Relaxed surfaces of LaSr3SbTe3 (P4/mmm)

Miller indices refer to the conventional cell with roughly a = 6.6 Å, c = 6.6 Å. A slab's termination, or an adsorbate's site, needn't be the most stable one. Unless it was free, the lattice is the bulk crystal's, which may come from another functional.

A (100) slab (2 La, 2 Sb, 6 Sr and 6 Te atoms), relaxed in r2SCAN+rVV10 with the first 8 atoms held:
16
Lattice="6.5736 0 0 0 6.6488 0 0 0 25.6132" pbc="T T F"
La 0 0 11.144
Sb 3.287 0 11.144
Te 0 3.324 11.144
Sr 3.287 3.324 11.144
Te 0 0 14.469
Sr 3.287 0 14.469
Sr 0 3.324 14.469
Te 3.287 3.324 14.469
Te 3.287 3.324 7.657
Te 0 0 7.883
Sr 3.287 0 7.928
Sr 0 3.324 7.86
La 0 0 17.68
Sr 3.287 3.324 17.746
Te 0 3.324 17.803
Sb 3.287 0 17.86

A (001) slab (2 La, 2 Sb, 6 Sr and 6 Te atoms), relaxed in r2SCAN+rVV10 with the first 8 atoms held:
16
Lattice="6.6488 0 0 0 6.6488 0 0 0 25.5004" pbc="T T F"
Sb 0 0 11.107
Sr 3.324 0 11.107
Sr 0 3.324 11.107
Te 3.324 3.324 11.107
La 0 0 14.394
Te 3.324 0 14.394
Te 0 3.324 14.394
Sr 3.324 3.324 14.394
Te 3.324 0 7.667
Te 0 3.324 7.667
Sr 3.324 3.324 7.915
La 0 0 8.081
Sb 0 0 17.487
Sr 3.324 0 17.697
Sr 0 3.324 17.697
Te 3.324 3.324 17.724

A (210) slab (4 La, 4 Sb, 12 Sr and 12 Te atoms), relaxed in r2SCAN+rVV10 with the first 16 atoms held:
32
Lattice="6.5736 0 0 0 14.8672 0 0 0 29.0204" pbc="T T F"
Te 0 5.947 12.28
Sr 3.287 5.947 12.28
Sr 0 13.38 12.28
Te 3.287 13.38 12.28
La 0 2.973 13.767
Sb 3.287 2.973 13.767
Te 0 10.407 13.767
Sr 3.287 10.407 13.767
Te 0 0 15.254
Sr 3.287 0 15.254
Sr 0 7.434 15.254
Te 3.287 7.434 15.254
Te 0 4.46 16.74
Sr 3.287 4.46 16.74
La 0 11.894 16.74
Sb 3.287 11.894 16.74
Sb 3.287 14.795 7.843
La 0 14.7 8.127
Te 0 11.781 9.34
Sr 3.287 11.858 9.365
Sr 3.287 1.371 10.797
Te 0 1.504 10.808
Sb 3.287 8.856 10.752
La 0 8.912 10.937
Sr 0 1.513 18.173
Te 0 8.969 18.202
Sr 3.287 9.099 18.244
Te 3.287 1.577 18.376
Te 0 13.435 19.648
Sr 3.287 13.359 19.623
Sr 0 10.528 21.015
Te 3.287 10.449 21.278

A (102) slab (4 La, 4 Sb, 12 Sr and 12 Te atoms), relaxed in r2SCAN+rVV10 with the first 16 atoms held:
32
Lattice="6.6488 0 0 0 14.8337 0 0 0 28.899" pbc="T T F"
Te 0 5.893 12.24
Sr 3.324 5.893 12.24
Sr 0 13.31 12.24
Te 3.324 13.31 12.24
La 0 2.913 13.713
Te 3.324 2.913 13.713
Sb 0 10.33 13.713
Sr 3.324 10.33 13.713
Sr 0 7.35 15.186
Te 3.324 7.35 15.186
Te 0 14.767 15.186
Sr 3.324 14.767 15.186
Sb 0 4.37 16.659
Sr 3.324 4.37 16.659
La 0 11.787 16.659
Te 3.324 11.787 16.659
Te 3.324 14.654 7.75
La 0 14.659 8.174
Te 0 11.673 9.2
Sr 3.324 11.812 9.402
Te 3.324 8.766 10.621
Sb 0 1.481 10.656
Sr 3.324 1.316 10.764
La 0 8.898 11.064
Te 3.324 1.439 18.127
Te 0 8.89 18.078
Sr 0 1.453 18.151
Sr 3.324 8.938 18.223
Sb 0 13.289 19.396
Sr 3.324 13.291 19.616
Sr 0 10.503 20.9
Te 3.324 10.299 21.142

A (101) slab (3 La, 3 Sb, 9 Sr and 9 Te atoms), relaxed in r2SCAN+rVV10 with the first 12 atoms held:
24
Lattice="6.6488 0 0 0 9.3498 0 0 0 29.6638" pbc="T T F"
Te 0 2.258 12.495
Sr 3.324 2.258 12.495
Sb 0 6.933 12.495
Sr 3.324 6.933 12.495
Sr 0 4.569 14.832
Te 3.324 4.569 14.832
La 0 9.243 14.832
Te 3.324 9.243 14.832
Sb 0 2.205 17.169
Sr 3.324 2.205 17.169
Te 0 6.879 17.169
Sr 3.324 6.879 17.169
Sb 0 2.473 7.941
Sr 3.324 2.275 8.014
Sr 0 0.001 10.094
La 0 4.505 10.215
Te 3.324 4.638 10.212
Te 3.324 9.249 10.18
La 0 4.349 19.307
Sr 0 9.331 19.492
Te 3.324 4.618 19.562
Te 3.324 9.117 19.628
Sr 3.324 2.205 21.62
Te 0 2.386 21.833

A (310) slab (5 La, 5 Sb, 15 Sr and 15 Te atoms), relaxed in r2SCAN+rVV10 with the first 20 atoms held:
40
Lattice="6.5736 0 0 0 21.0253 0 0 0 28.2552" pbc="T T F"
La 0 8.41 12.025
Sb 3.287 8.41 12.025
Sr 0 18.923 12.025
Te 3.287 18.923 12.025
Te 0 5.256 13.076
Sr 3.287 5.256 13.076
Te 0 15.769 13.076
Sr 3.287 15.769 13.076
La 0 2.103 14.128
Sb 3.287 2.103 14.128
Sr 0 12.615 14.128
Te 3.287 12.615 14.128
Te 0 9.461 15.179
Sr 3.287 9.461 15.179
Te 0 19.974 15.179
Sr 3.287 19.974 15.179
Sr 0 6.308 16.23
Te 3.287 6.308 16.23
La 0 16.82 16.23
Sb 3.287 16.82 16.23
Sb 3.287 20.943 7.826
La 0 20.807 8.092
Te 0 17.744 8.882
Sr 3.287 17.821 8.932
Sb 3.287 14.654 9.884
La 0 14.679 10.06
Te 0 11.525 10.924
Sr 3.287 0.93 10.958
Te 0 1.063 10.983
Sr 3.287 11.551 11.018
Sr 3.287 3.127 17.173
Te 0 3.153 17.252
Te 0 13.711 17.257
Sr 3.287 13.835 17.307
Sr 0 0.031 18.281
Te 3.287 0.064 18.474
Te 0 17.934 19.327
Sr 3.287 17.859 19.287
Sr 0 14.86 20.257
Te 3.287 14.738 20.508

A (201) slab (4 La, 4 Sb, 12 Sr and 12 Te atoms), relaxed in r2SCAN+rVV10 with the first 16 atoms held:
32
Lattice="6.6488 0 0 0 14.7328 0 0 0 26.0232" pbc="T T F"
Sr 0 1.433 10.787
Te 3.324 1.433 10.787
Sb 0 8.799 10.787
Sr 3.324 8.799 10.787
Te 0 4.366 12.27
Sr 3.324 4.366 12.27
La 0 11.732 12.27
Te 3.324 11.732 12.27
Sr 0 7.299 13.753
Te 3.324 7.299 13.753
Sb 0 14.665 13.753
Sr 3.324 14.665 13.753
La 0 2.866 15.237
Te 3.324 2.866 15.237
Te 0 10.232 15.237
Sr 3.324 10.232 15.237
Te 3.324 10.361 7.745
Sb 0 3.116 7.893
Sr 3.324 3.07 7.945
Sr 0 10.362 7.971
Sr 3.324 13.156 9.316
La 0 5.773 9.398
Te 3.324 5.909 9.372
Te 0 13.19 9.435
Sr 3.324 5.894 16.615
Sr 0 13.329 16.636
Sb 0 5.753 16.781
Te 3.324 13.089 16.84
La 0 8.502 17.897
Sr 3.324 1.241 18.04
Te 0 1.488 18.19
Te 3.324 8.735 18.257
